Relaxed structures from a DFT study of the coincidence interface of tetragonal MoSi2(110) with bcc Ta(110)

They can include metastable forms and reference structures, such as a clean host or a free molecule. Learned potentials proposed many of the starting structures, and made any amorphous part.

A slab (Mo24Si48Ta56), relaxed in r2SCAN with the first 14 atoms held:
128
Lattice="-4.5389 7.8367 0 -9.0132 -7.8367 0 0 0 29.2188" pbc="T T F"
Ta -10.146 -5.872 23.219
Ta -7.247 -4.193 23.219
Ta -9.831 -3.073 23.219
Ta -4.347 -2.513 23.219
Ta -12.415 -1.954 23.219
Ta -6.932 -1.394 23.219
Ta -1.448 -0.834 23.219
Ta -9.516 -0.274 23.219
Ta -4.032 0.285 23.219
Ta -12.1 0.845 23.219
Ta -6.617 1.405 23.219
Ta -9.201 2.524 23.219
Ta -3.717 3.084 23.219
Ta -6.302 4.204 23.219
Si -7.052 -5.387 7.131
Si -9.368 -4.114 7.114
Si -4.856 -4.118 7.131
Si -9.322 -1.468 7.131
Si -4.81 -1.473 7.114
Si -11.638 -0.195 7.114
Si -7.126 -0.2 7.131
Si -2.608 -0.202 7.109
Si -7.08 2.445 7.114
Si -2.557 2.452 7.109
Si -4.877 3.717 7.109
Si -4.827 6.37 7.109
Mo -9.333 -6.708 7.197
Mo -11.602 -2.79 7.197
Mo -7.089 -2.793 7.208
Mo -9.359 1.125 7.208
Mo -4.845 1.122 7.197
Mo -7.115 5.04 7.197
Si -1.434 0.482 9.344
Si -3.731 1.768 9.344
Si -3.703 4.401 9.344
Si -6.001 5.686 9.344
Si -8.222 -6.067 9.354
Mo -10.469 -4.752 9.384
Mo -5.954 -4.752 9.406
Si -8.199 -3.436 9.361
Si -5.98 -2.151 9.361
Si -10.491 -2.149 9.354
Mo -12.738 -0.834 9.384
Mo -8.224 -0.834 9.406
Mo -3.71 -0.835 9.384
Si -10.468 0.483 9.361
Si -5.956 0.48 9.354
Si -8.249 1.767 9.361
Mo -5.979 3.084 9.384
Si -8.226 4.399 9.354
Mo -9.326 -6.727 11.63
Si -9.336 -4.115 11.63
Mo -11.595 -2.809 11.63
Si -4.842 -1.471 11.63
Si -11.605 -0.197 11.63
Si -2.575 -0.182 11.613
Mo -4.853 1.141 11.63
Si -7.112 2.447 11.63
Si -2.59 2.432 11.613
Si -4.844 3.737 11.613
Mo -7.122 5.059 11.63
Si -4.86 6.35 11.613
Si -7.076 -5.424 11.658
Si -4.833 -4.081 11.658
Mo -7.089 -2.793 11.669
Si -9.346 -1.506 11.658
Si -7.102 -0.162 11.658
Mo -9.359 1.125 11.669
Mo -10.447 -4.816 13.809
Mo -12.716 -0.897 13.809
Mo -3.731 -0.771 13.809
Mo -6.001 3.148 13.809
Mo -5.954 -4.752 13.877
Si -8.205 -3.483 13.919
Si -5.974 -2.103 13.919
Mo -8.224 -0.834 13.877
Si -10.474 0.435 13.919
Si -1.418 0.399 13.889
Si -8.243 1.815 13.919
Si -3.747 1.851 13.889
Si -3.688 4.317 13.889
Si -6.016 5.77 13.889
Si -8.16 -6.206 13.973
Si -10.43 -2.288 13.973
Si -6.018 0.62 13.973
Si -8.287 4.538 13.973
Ta -9.029 -7.74 16.204
Ta -8.673 -4.927 16.213
Ta -11.299 -3.822 16.204
Ta -2.879 -1.764 16.204
Ta -10.942 -1.008 16.213
Ta -5.505 -0.66 16.213
Ta -2.582 1.125 16.171
Ta -5.149 2.154 16.204
Ta -7.775 3.259 16.213
Ta -4.852 5.043 16.171
Ta -5.781 -3.384 16.302
Ta -8.397 -2.202 16.302
Ta -8.05 0.534 16.302
Ta -10.667 1.716 16.302
Ta -7.264 -4.197 18.627
Ta -9.845 -3.057 18.626
Ta -4.333 -2.53 18.626
Ta -6.914 -1.389 18.627
Ta -1.448 -0.834 18.603
Ta -9.534 -0.279 18.627
Ta -4.011 0.272 18.587
Ta -12.114 0.862 18.626
Ta -6.603 1.388 18.626
Ta -1.154 1.978 18.587
Ta -9.183 2.529 18.627
Ta -3.717 3.084 18.603
Ta -6.28 4.19 18.587
Ta -3.424 5.897 18.587
Ta -9.014 -7.832 20.948
Ta -11.284 -3.914 20.948
Ta -2.895 -1.673 20.948
Ta -2.582 1.125 20.945
Ta -5.164 2.246 20.948
Ta -4.852 5.043 20.945
Ta -8.701 -5.034 20.956
Ta -5.795 -3.353 20.959
Ta -8.383 -2.233 20.959
Ta -10.971 -1.115 20.956
Ta -5.477 -0.553 20.956
Ta -8.064 0.565 20.959
Ta -10.653 1.685 20.959
Ta -7.747 3.365 20.956

A slab (Mo29Si58Ta56), relaxed in r2SCAN with the first 14 atoms held:
143
Lattice="-4.5389 7.8367 0 -9.0132 -7.8367 0 0 0 29.2188" pbc="T T F"
Ta -7.249 -4.198 23.219
Ta -9.833 -3.079 23.219
Ta -4.349 -2.519 23.219
Ta -6.934 -1.399 23.219
Ta -1.45 -0.84 23.219
Ta -9.518 -0.28 23.219
Ta -4.034 0.28 23.219
Ta -12.102 0.84 23.219
Ta -6.619 1.399 23.219
Ta -1.135 1.959 23.219
Ta -9.203 2.519 23.219
Ta -3.719 3.079 23.219
Ta -6.304 4.198 23.219
Ta -3.404 5.878 23.219
Si -9.306 -6.025 5.104
Si -9.261 -3.379 5.089
Si -4.729 -3.375 5.081
Si -11.572 -2.108 5.113
Si -7.057 -2.106 5.078
Si -2.527 -2.102 5.085
Si -11.525 0.538 5.093
Si -6.999 0.544 5.092
Si -2.482 0.544 5.107
Si -9.324 1.811 5.089
Si -4.8 1.817 5.098
Si -4.752 4.463 5.115
Mo -7.025 -4.703 5.174
Mo -9.293 -0.783 5.18
Mo -4.762 -0.778 5.174
Mo -7.03 3.14 5.183
Mo -2.525 3.137 5.197
Mo -4.787 7.056 5.196
Si -8.133 -5.346 7.326
Si -10.428 -4.059 7.342
Si -5.91 -4.059 7.31
Si -10.402 -1.425 7.333
Si -5.881 -1.424 7.31
Si -12.691 -0.137 7.342
Si -8.176 -0.137 7.323
Si -3.655 -0.135 7.328
Si -8.146 2.492 7.32
Si -3.633 2.494 7.346
Si -5.921 3.78 7.34
Si -5.894 6.414 7.336
Mo -8.16 -2.739 7.357
Mo -3.633 -2.735 7.358
Mo -10.42 1.174 7.367
Mo -5.901 1.173 7.369
Mo -1.385 1.177 7.389
Mo -3.655 5.097 7.396
Si -9.275 -6.012 9.642
Mo -7.022 -4.711 9.587
Si -9.283 -3.397 9.603
Si -4.751 -3.408 9.562
Si -11.544 -2.093 9.642
Si -7.042 -2.09 9.569
Si -2.492 -2.089 9.583
Mo -9.296 -0.771 9.627
Mo -4.773 -0.78 9.618
Si -11.543 0.537 9.624
Si -7.034 0.523 9.617
Si -2.505 0.538 9.624
Si -9.299 1.842 9.609
Si -4.785 1.825 9.631
Mo -7.023 3.137 9.603
Mo -2.525 3.133 9.661
Si -4.774 4.448 9.659
Mo -4.782 7.062 9.664
Mo -3.645 -2.726 11.743
Si -5.879 -4.032 11.781
Mo -8.121 -2.803 11.762
Si -5.943 -1.532 11.777
Si -3.628 -0.164 11.838
Mo -5.97 1.18 11.847
Si -8.128 -5.307 11.892
Si -10.343 -4.091 11.88
Si -10.413 -1.381 11.877
Si -12.617 -0.149 11.913
Si -8.211 -0.053 11.857
Mo -10.39 1.235 11.868
Mo -1.377 1.183 11.91
Si -8.146 2.496 11.879
Si -3.712 2.513 11.907
Si -5.914 3.711 11.894
Mo -3.621 5.109 11.912
Si -5.958 6.443 11.863
Si -4.71 -1.28 13.847
Mo -7.272 -1.064 13.937
Mo -10.255 -2.735 13.995
Mo -3.774 1.124 14.032
Si -8.313 4.391 14.035
Mo -5.927 5.135 13.963
Mo -8.043 -6.647 14.064
Si -7.753 -3.712 14.089
Si -1.501 -0.181 14.103
Si -9.776 -0.132 14.107
Si -9.767 2.453 14.094
Si -3.781 3.745 14.135
Si -10.39 -5.403 14.158
Si -12.6 -1.488 14.177
Si -6.488 1.446 14.285
Ta -5.779 -3.264 15.958
Ta -2.947 -1.642 16.079
Ta -8.751 -4.971 16.187
Ta -8.427 -2.154 16.223
Ta -5.51 -0.42 16.19
Ta -8.145 0.602 16.188
Ta -7.675 3.316 16.17
Ta -11.28 -3.892 16.313
Ta -11.034 -1.068 16.285
Ta -0.021 -0.013 16.292
Ta -10.748 1.698 16.264
Ta -5.074 2.348 16.252
Ta -2.515 1.131 16.393
Ta -4.802 5.047 16.389
Ta -7.205 -4.144 18.549
Ta -4.386 -2.522 18.511
Ta -9.794 -3.042 18.606
Ta -6.94 -1.354 18.552
Ta -1.485 -0.856 18.618
Ta -9.528 -0.251 18.629
Ta -4.078 0.268 18.615
Ta -12.103 0.872 18.63
Ta -6.641 1.418 18.614
Ta -9.208 2.536 18.554
Ta -6.34 4.188 18.615
Ta -10.129 -5.866 18.659
Ta -12.407 -1.945 18.682
Ta -3.703 3.085 18.66
Ta -5.792 -3.349 20.926
Ta -8.368 -2.238 20.941
Ta -2.921 -1.685 20.942
Ta -5.491 -0.562 20.945
Ta -10.646 1.697 20.945
Ta -7.762 3.367 20.939
Ta -8.682 -5.033 20.958
Ta -11.276 -3.92 20.97
Ta -10.96 -1.113 20.977
Ta -0.007 -0.001 20.972
Ta -8.068 0.57 20.964
Ta -2.589 1.114 20.968
Ta -5.178 2.235 20.97
Ta -4.87 5.039 20.965

A slab (Mo23Si46Ta56), relaxed in r2SCAN with the first 14 atoms held:
125
Lattice="-4.5389 7.8367 0 -9.0132 -7.8367 0 0 0 29.2188" pbc="T T F"
Ta -10.146 -5.872 23.219
Ta -7.247 -4.193 23.219
Ta -9.831 -3.073 23.219
Ta -4.347 -2.514 23.219
Ta -12.415 -1.954 23.219
Ta -6.932 -1.394 23.219
Ta -1.448 -0.834 23.219
Ta -9.516 -0.275 23.219
Ta -4.032 0.285 23.219
Ta -12.1 0.845 23.219
Ta -6.617 1.405 23.219
Ta -9.201 2.524 23.219
Ta -3.717 3.084 23.219
Ta -6.302 4.204 23.219
Si -6.313 4.181 7.245
Si -6.287 -3.651 7.346
Si -10.756 -3.627 7.292
Si -6.251 -1.012 7.313
Si -1.689 -0.983 7.252
Si -13.029 0.294 7.292
Si -8.556 0.265 7.345
Si -4.042 0.263 7.271
Si -8.523 2.905 7.28
Si -3.955 2.93 7.251
Si -8.46 -4.906 7.359
Mo -4.018 -2.329 7.353
Si -10.725 -0.99 7.35
Mo -6.281 1.578 7.352
Mo -1.716 1.612 7.366
Mo -3.98 5.533 7.352
Mo -8.502 -2.318 7.465
Mo -10.775 1.599 7.457
Si -5.102 4.885 9.45
Si -5.113 -2.966 9.539
Si -11.903 -1.671 9.545
Si -2.872 -1.669 9.465
Mo -0.597 -0.363 9.533
Si -7.378 0.946 9.538
Si -2.838 0.963 9.475
Si -5.138 2.244 9.464
Mo -7.4 3.553 9.522
Mo -2.873 3.566 9.532
Si -9.633 -5.589 9.564
Si -9.616 -2.962 9.602
Si -7.393 -1.675 9.638
Mo -5.127 -0.362 9.559
Si -11.886 0.955 9.599
Si -9.667 2.24 9.61
Mo -7.369 -4.277 9.652
Mo -9.639 -0.359 9.653
Si -6.24 4.225 11.557
Mo -3.953 -2.333 11.74
Si -1.738 -1.025 11.742
Si -3.98 0.303 11.684
Mo -6.255 1.639 11.739
Mo -1.724 1.608 11.745
Si -4.016 2.906 11.738
Si -8.492 2.924 11.846
Mo -4.01 5.519 11.781
Si -8.524 -4.945 11.875
Si -10.806 -3.65 11.883
Si -6.236 -3.6 11.9
Si -10.789 -1.023 11.878
Si -6.208 -0.988 11.95
Si -13.072 0.27 11.885
Si -8.483 0.292 11.888
Mo -8.504 -2.314 11.972
Mo -10.75 1.611 11.975
Si -3.361 -0.73 13.808
Si -4.581 1.35 13.809
Mo -5.874 4.455 13.939
Mo -0.852 -0.559 13.978
Mo -3.184 3.443 13.974
Mo -7.423 -4.292 14.084
Si -4.088 -3.016 14.13
Mo -9.652 -0.376 14.082
Si -6.928 1.864 14.128
Si -9.969 -5.774 14.157
Si -9.73 -3.02 14.236
Si -12.288 -1.895 14.186
Si -7.181 -1.558 14.205
Si -11.998 0.891 14.245
Si -9.571 2.314 14.234
Ta -5.389 -0.507 15.98
Ta -5.814 -3.363 16.094
Ta -8.08 0.545 16.1
Ta -2.599 1.112 16.101
Ta -7.745 3.362 16.146
Ta -2.809 -1.691 16.158
Ta -5.135 2.324 16.152
Ta -8.665 -5.011 16.328
Ta -10.928 -1.099 16.309
Ta -4.76 5.092 16.268
Ta -8.986 -7.786 16.365
Ta -11.226 -3.914 16.356
Ta -8.401 -2.249 16.413
Ta -10.672 1.666 16.437
Ta -4.337 -2.501 18.524
Ta -4.044 0.277 18.507
Ta -6.599 1.403 18.522
Ta -7.205 -4.161 18.625
Ta -6.868 -1.361 18.568
Ta -1.489 -0.84 18.61
Ta -9.468 -0.26 18.627
Ta -1.148 1.954 18.616
Ta -9.152 2.551 18.616
Ta -3.74 3.047 18.607
Ta -6.321 4.19 18.6
Ta -3.41 5.874 18.644
Ta -9.828 -3.078 18.695
Ta -12.1 0.848 18.696
Ta -5.781 -3.342 20.95
Ta -2.905 -1.679 20.937
Ta -5.47 -0.549 20.921
Ta -8.046 0.571 20.949
Ta -2.599 1.115 20.94
Ta -5.175 2.239 20.935
Ta -7.745 3.367 20.949
Ta -8.693 -5.029 20.982
Ta -8.365 -2.226 20.965
Ta -10.963 -1.116 20.982
Ta -0.01 0.003 20.975
Ta -10.635 1.693 20.966
Ta -2.274 3.914 20.974
Ta -4.866 5.034 20.96

A slab (Mo25Si50Ta56), relaxed in r2SCAN with the first 14 atoms held:
131
Lattice="-4.5389 7.8367 0 -9.0132 -7.8367 0 0 0 29.2188" pbc="T T F"
Ta -10.146 -5.872 23.219
Ta -7.247 -4.193 23.219
Ta -9.831 -3.073 23.219
Ta -4.347 -2.513 23.219
Ta -12.415 -1.954 23.219
Ta -6.932 -1.394 23.219
Ta -1.448 -0.834 23.219
Ta -9.516 -0.274 23.219
Ta -4.032 0.285 23.219
Ta -12.1 0.845 23.219
Ta -6.617 1.405 23.219
Ta -9.201 2.524 23.219
Ta -3.717 3.084 23.219
Ta -6.302 4.204 23.219
Si -9.696 -1.646 6.616
Si -7.439 -5.578 6.669
Si -9.751 -4.309 6.663
Si -5.223 -4.297 6.671
Mo -7.462 -2.98 6.728
Si -5.155 -1.644 6.676
Si -12.021 -0.374 6.682
Si -7.49 -0.373 6.653
Si -2.971 -0.381 6.701
Si -7.443 2.27 6.67
Si -2.941 2.255 6.668
Si -5.259 3.533 6.668
Mo -2.978 4.863 6.724
Si -5.214 6.188 6.686
Mo -5.206 0.942 6.759
Mo -0.707 0.932 6.779
Mo -9.737 0.95 6.75
Mo -7.479 4.865 6.773
Si -10.866 -2.322 8.842
Si -8.613 -6.259 8.927
Mo -6.329 -4.94 8.932
Si -8.577 -3.623 8.884
Si -6.348 -2.33 8.853
Mo -8.605 -1.012 8.897
Si -10.845 0.307 8.92
Si -6.319 0.294 8.898
Si -8.628 1.593 8.901
Si -4.084 1.572 8.922
Mo -1.84 2.902 8.922
Si -8.59 4.213 8.915
Si -4.076 4.216 8.873
Si -6.371 5.509 8.925
Mo -4.078 -1.033 8.969
Si -1.823 0.299 8.978
Mo -6.359 2.906 8.956
Mo -4.105 6.818 8.954
Si -9.752 -4.302 11.1
Mo -7.474 -2.976 11.079
Si -5.159 -1.772 11.136
Si -9.705 -1.651 11.145
Si -7.561 -0.318 11.1
Mo -5.239 0.96 11.107
Si -5.158 3.518 11.114
Mo -2.936 4.877 11.118
Si -7.45 -5.593 11.206
Si -5.228 -4.291 11.159
Si -12 -0.331 11.176
Mo -0.699 0.934 11.242
Mo -9.753 0.952 11.197
Si -7.432 2.208 11.229
Mo -7.451 4.827 11.225
Si -5.274 6.202 11.206
Si -2.962 2.205 11.301
Si -3.03 -0.381 11.53
Si -6.189 -0.549 12.953
Si -8.451 -3.846 13.097
Si -11.001 -2.102 13.214
Si -8.329 3.567 13.248
Si -4.16 4.461 13.18
Mo -6.042 2.905 13.388
Mo -1.7 2.918 13.446
Mo -4.137 6.88 13.41
Mo -6.23 -4.859 13.471
Mo -8.672 -1.031 13.451
Si -10.959 0.376 13.556
Si -8.539 -6.286 13.693
Si -6.434 5.378 13.707
Mo -4.407 -2.034 13.753
Si -1.71 0.272 13.82
Mo -4.17 0.588 13.927
Si -8.844 1.413 14.073
Si -6.815 -2.448 14.301
Si -6.571 0.98 14.691
Si -3.787 2.875 14.695
Si -9.74 -3.013 14.798
Ta -8.991 -7.772 16.016
Ta -10.999 -1.076 15.961
Ta -7.718 3.34 16.007
Ta -4.881 5.049 15.952
Ta -8.616 -4.979 16.063
Ta -2.871 -1.59 16.087
Ta -10.687 1.674 16.09
Ta -2.551 1.162 16.216
Ta -5.67 -3.414 16.302
Ta -5.473 -0.642 16.351
Ta -8.23 -2.19 16.512
Ta -8.178 0.52 16.483
Ta -5.262 2.204 16.507
Ta -2.313 3.947 16.473
Ta -10.128 -5.879 18.55
Ta -12.428 -1.901 18.499
Ta -1.436 -0.831 18.492
Ta -12.119 0.852 18.523
Ta -6.299 4.234 18.514
Ta -7.234 -4.24 18.596
Ta -4.289 -2.517 18.591
Ta -9.59 -0.288 18.649
Ta -4.003 0.282 18.637
Ta -9.2 2.529 18.579
Ta -9.825 -3.083 18.692
Ta -6.884 -1.405 18.726
Ta -6.646 1.415 18.724
Ta -3.729 3.118 18.697
Ta -9.011 -7.833 20.901
Ta -2.879 -1.674 20.923
Ta -10.661 1.682 20.934
Ta -7.741 3.383 20.948
Ta -4.852 5.065 20.927
Ta -8.698 -5.053 20.954
Ta -11.282 -3.905 20.97
Ta -5.785 -3.376 20.956
Ta -8.386 -2.244 20.988
Ta -10.986 -1.105 20.956
Ta -5.464 -0.563 20.995
Ta -8.077 0.578 20.986
Ta -2.566 1.122 20.963
Ta -5.162 2.259 20.984

A slab (Mo31Si62Ta56), relaxed in r2SCAN with the first 14 atoms held:
149
Lattice="-4.5389 7.8367 0 -9.0132 -7.8367 0 0 0 29.2188" pbc="T T F"
Ta -10.146 -5.874 23.219
Ta -7.247 -4.195 23.219
Ta -9.831 -3.075 23.219
Ta -4.347 -2.515 23.219
Ta -12.415 -1.956 23.219
Ta -6.932 -1.396 23.219
Ta -1.448 -0.836 23.219
Ta -9.516 -0.276 23.219
Ta -4.032 0.283 23.219
Ta -12.1 0.843 23.219
Ta -6.617 1.403 23.219
Ta -9.201 2.523 23.219
Ta -3.717 3.082 23.219
Ta -6.302 4.202 23.219
Si -9.027 -5.276 4.404
Si -6.834 -4.008 4.387
Si -11.291 -1.361 4.406
Si -6.773 -1.357 4.374
Si -2.243 -1.352 4.383
Si -9.097 -0.093 4.395
Si -4.565 -0.081 4.376
Si -9.037 2.559 4.359
Si -4.514 2.564 4.409
Si -6.831 3.835 4.357
Si -2.32 3.833 4.417
Si -4.593 7.752 4.393
Mo -9.064 -2.684 4.496
Mo -4.536 -2.679 4.46
Mo -11.332 1.233 4.477
Mo -6.799 1.236 4.476
Mo -2.283 1.244 4.497
Mo -4.546 5.158 4.492
Si -5.654 -3.324 6.598
Si -7.949 -2.036 6.625
Si -3.417 -2.033 6.596
Mo -5.665 -0.725 6.648
Si -12.441 0.592 6.62
Si -7.917 0.588 6.616
Si -3.395 0.599 6.632
Si -10.22 1.878 6.598
Si -5.689 1.881 6.63
Mo -7.935 3.203 6.63
Si -5.658 4.514 6.622
Si -3.441 5.8 6.649
Mo -7.924 -4.641 6.684
Si -10.171 -3.323 6.653
Mo -10.193 -0.722 6.687
Mo -1.15 -0.718 6.676
Si -1.177 1.885 6.652
Mo -3.417 3.197 6.698
Si -9.042 2.54 8.788
Si -6.818 -3.975 8.911
Mo -4.529 -2.678 8.874
Si -6.793 -1.373 8.874
Si -2.256 -1.364 8.888
Si -9.07 -0.072 8.948
Si -4.55 -0.062 8.895
Mo -11.342 1.236 8.905
Mo -6.798 1.222 8.89
Si -4.539 2.55 8.943
Si -6.788 3.85 8.869
Mo -4.548 5.157 8.946
Si -4.588 7.755 8.909
Si -9.043 -5.275 8.957
Mo -9.063 -2.679 8.951
Si -11.312 -1.366 8.96
Mo -2.282 1.244 8.97
Si -2.311 3.84 8.965
Si -10.09 1.934 10.949
Si -3.406 -1.973 11.023
Mo -7.924 3.175 10.988
Si -5.574 -3.423 11.078
Si -7.924 -1.934 11.113
Mo -5.697 -0.725 11.087
Si -12.519 0.553 11.105
Mo -7.874 -4.641 11.202
Si -10.24 -3.289 11.219
Mo -10.229 -0.697 11.176
Mo -1.162 -0.728 11.207
Si -3.467 0.628 11.199
Si -5.693 1.856 11.163
Si -1.127 1.861 11.249
Mo -3.454 3.191 11.249
Si -5.704 4.543 11.177
Si -7.997 0.675 11.273
Si -3.415 5.794 11.287
Si -11.193 1.476 12.888
Si -7.862 4.499 12.952
Si -8.453 -3.114 13.231
Mo -6.117 -2.575 13.304
Mo -3.494 -0.827 13.332
Si -5.575 0.355 13.258
Mo -5.774 3.189 13.338
Mo -10.29 -4.69 13.418
Mo -7.95 -0.587 13.4
Mo -12.429 -0.712 13.48
Si -1.361 0.468 13.466
Si -3.586 1.901 13.604
Si -3.544 4.455 13.575
Si -5.812 5.803 13.68
Si -10.451 -2.171 14.009
Mo -9.106 2.582 14.044
Si -8.551 -6.239 14.29
Si -9.986 0.158 14.436
Si -6.911 -4.487 14.557
Si -6.982 1.471 14.577
Si -4.286 -2.652 14.859
Ta -5.55 -0.575 15.923
Ta -2.466 1.185 15.901
Ta -8.44 -2.206 16.019
Ta -4.766 4.996 15.96
Ta -11.264 -3.907 16.059
Ta -5.019 2.218 16.08
Ta -4.556 7.796 16.208
Ta -2.666 -1.558 16.278
Ta -7.619 3.379 16.272
Ta -8.725 -4.956 16.388
Ta -11.071 -1.132 16.368
Ta -8.211 0.479 16.422
Ta -10.716 1.665 16.469
Ta -5.833 -3.379 16.553
Ta -6.937 -1.367 18.542
Ta -4.025 0.298 18.454
Ta -3.703 3.061 18.536
Ta -6.245 4.194 18.548
Ta -9.855 -3.073 18.589
Ta -4.292 -2.476 18.647
Ta -1.428 -0.809 18.615
Ta -6.561 1.393 18.594
Ta -1.179 1.981 18.586
Ta -3.441 5.83 18.598
Ta -7.282 -4.18 18.726
Ta -9.551 -0.301 18.685
Ta -12.151 0.818 18.686
Ta -9.167 2.528 18.683
Ta -2.895 -1.666 20.948
Ta -5.474 -0.542 20.926
Ta -2.597 1.126 20.933
Ta -5.156 2.232 20.925
Ta -2.276 3.91 20.942
Ta -4.854 5.02 20.946
Ta -8.713 -5.027 20.974
Ta -5.786 -3.332 20.976
Ta -8.38 -2.229 20.96
Ta -10.972 -1.136 20.969
Ta -0.015 -0.003 20.967
Ta -8.047 0.56 20.958
Ta -10.65 1.684 21.005
Ta -7.728 3.366 20.972

A slab (Mo24Si48Ta56), relaxed in r2SCAN with the first 14 atoms held:
128
Lattice="-4.5389 7.8367 0 -9.0132 -7.8367 0 0 0 29.2188" pbc="T T F"
Ta -7.25 -4.198 23.219
Ta -9.835 -3.078 23.219
Ta -4.351 -2.518 23.219
Ta -6.935 -1.399 23.219
Ta -1.451 -0.839 23.219
Ta -9.52 -0.279 23.219
Ta -4.036 0.28 23.219
Ta -12.104 0.84 23.219
Ta -6.62 1.4 23.219
Ta -1.136 1.96 23.219
Ta -9.205 2.519 23.219
Ta -3.721 3.079 23.219
Ta -6.305 4.199 23.219
Ta -3.406 5.878 23.219
Si -8.693 -6.338 7.11
Si -8.643 -3.684 7.112
Si -10.963 -2.42 7.11
Si -6.44 -2.413 7.117
Si -10.912 0.234 7.112
Si -6.395 0.232 7.134
Si -1.882 0.228 7.115
Si -8.71 1.505 7.117
Si -4.198 1.5 7.132
Si -4.152 4.146 7.115
Si -8.664 4.15 7.134
Si -6.468 5.418 7.132
Mo -6.405 -5.008 7.2
Mo -8.675 -1.089 7.2
Mo -4.162 -1.093 7.211
Mo -6.432 2.825 7.211
Mo -1.918 2.822 7.198
Mo -4.187 6.741 7.198
Si -7.519 -5.655 9.346
Si -9.817 -4.369 9.346
Si -9.789 -1.736 9.346
Si -12.086 -0.451 9.346
Si -5.295 -4.367 9.357
Mo -7.541 -3.052 9.387
Si -5.271 -1.736 9.363
Si -3.052 -0.451 9.362
Si -7.564 -0.449 9.357
Mo -9.811 0.866 9.387
Mo -5.297 0.865 9.409
Mo -0.782 0.865 9.385
Si -7.541 2.182 9.363
Si -3.029 2.18 9.355
Si -5.322 3.467 9.362
Mo -7.566 4.784 9.409
Mo -3.052 4.783 9.385
Si -5.298 6.098 9.355
Si -8.661 -6.318 11.614
Mo -6.399 -5.028 11.634
Si -8.677 -3.705 11.617
Si -10.931 -2.4 11.614
Si -6.408 -2.417 11.634
Mo -8.668 -1.11 11.634
Si -10.946 0.213 11.617
Si -1.914 0.227 11.629
Si -8.678 1.501 11.634
Mo -1.925 2.84 11.631
Si -4.184 4.145 11.629
Mo -4.195 6.758 11.631
Mo -4.162 -1.096 11.671
Si -6.418 0.193 11.661
Si -4.174 1.536 11.659
Mo -6.431 2.823 11.671
Si -8.688 4.111 11.661
Si -6.444 5.454 11.659
Mo -7.521 -3.117 13.814
Mo -9.79 0.801 13.814
Mo -0.806 0.927 13.808
Mo -3.075 4.845 13.808
Si -7.51 -5.737 13.888
Si -9.837 -4.284 13.893
Si -9.779 -1.819 13.888
Si -5.271 -1.789 13.926
Si -12.106 -0.366 13.893
Si -3.042 -0.41 13.916
Mo -5.294 0.86 13.879
Si -7.541 2.129 13.926
Si -5.312 3.509 13.916
Mo -7.564 4.779 13.879
Si -5.234 -4.51 13.977
Si -7.503 -0.592 13.977
Si -3.091 2.315 13.97
Si -5.36 6.233 13.97
Ta -8.69 -5.03 16.172
Ta -5.777 -3.24 16.218
Ta -8.397 -2.14 16.207
Ta -10.959 -1.112 16.172
Ta -8.046 0.678 16.218
Ta -2.608 1.028 16.21
Ta -10.666 1.778 16.207
Ta -2.246 3.837 16.203
Ta -4.878 4.946 16.21
Ta -4.515 7.755 16.203
Ta -2.89 -1.694 16.3
Ta -5.506 -0.513 16.307
Ta -5.16 2.224 16.3
Ta -7.776 3.406 16.307
Ta -10.127 -5.885 18.587
Ta -7.271 -4.179 18.59
Ta -9.833 -3.073 18.604
Ta -4.368 -2.514 18.629
Ta -12.396 -1.966 18.587
Ta -6.948 -1.375 18.628
Ta -1.436 -0.848 18.625
Ta -9.54 -0.261 18.59
Ta -4.017 0.294 18.627
Ta -12.102 0.846 18.604
Ta -6.638 1.404 18.629
Ta -9.218 2.543 18.628
Ta -3.705 3.07 18.625
Ta -6.287 4.212 18.627
Ta -9.012 -7.832 20.948
Ta -8.7 -5.034 20.945
Ta -11.281 -3.914 20.948
Ta -8.387 -2.237 20.949
Ta -10.969 -1.116 20.945
Ta -10.657 1.682 20.949
Ta -5.805 -3.356 20.956
Ta -2.899 -1.676 20.959
Ta -5.487 -0.555 20.959
Ta -8.074 0.562 20.956
Ta -2.581 1.125 20.955
Ta -5.168 2.243 20.959
Ta -7.756 3.363 20.959
Ta -4.851 5.043 20.955
